Relaxed crystal structures

Ca3EuN2I2 (Pm), relaxed in r2SCAN:
{"group": "Pm", "cell": {"a": 6.635, "b": 3.825, "c": 7.697, "beta": 106.77}, "sites": [["Ca", "1a", 0, 0, 0], ["Ca", "1a", 0.4407, 0, 0.3296], ["Ca", "1b", 0.4968, 0.5, 0.0027], ["Eu", "1b", 0.9442, 0.5, 0.3366], ["N", "1a", 0.7184, 0, 0.1671], ["N", "1b", 0.2214, 0.5, 0.1659], ["I", "1a", 0.2256, 0, 0.6775], ["I", "1b", 0.7186, 0.5, 0.6713]]}

EuIF (P4/nmm), relaxed in r2SCAN:
{"group": "P4/nmm", "origin": 2, "cell": {"a": 4.208, "c": 9.226}, "sites": [["Eu", "2c", 0.25, 0.25, 0.1483], ["F", "2a", 0.75, 0.25, 0], ["I", "2c", 0.25, 0.25, 0.6784]]}

EuBeF4 (I41/amd), relaxed in r2SCAN:
{"group": "I4_1/amd", "origin": 2, "cell": {"a": 7.239, "c": 6.329}, "sites": [["Eu", "4a", 0, 0.75, 0.125], ["Be", "4b", 0, 0.25, 0.375], ["F", "16h", 0, 0.0798, 0.2241]]}

EuSO4 (I41/amd), relaxed in r2SCAN:
{"group": "I4_1/amd", "origin": 2, "cell": {"a": 7.24, "c": 6.394}, "sites": [["Eu", "4a", 0, 0.75, 0.125], ["S", "4b", 0, 0.25, 0.375], ["O", "16h", 0, 0.0857, 0.2367]]}

CsEuF3 (Pm-3m), relaxed in r2SCAN:
{"group": "Pm-3m", "cell": {"a": 4.778}, "sites": [["Cs", "1a", 0, 0, 0], ["Eu", "1b", 0.5, 0.5, 0.5], ["F", "3c", 0, 0.5, 0.5]]}

EuSiF6 (P-31c), relaxed in r2SCAN:
{"group": "P-31c", "cell": {"a": 5.139, "c": 9.567}, "sites": [["Eu", "2c", "1/3", "2/3", 0.25], ["Si", "2b", 0, 0, 0], ["F", "12i", 0.2835, 0.2507, 0.1025]]}
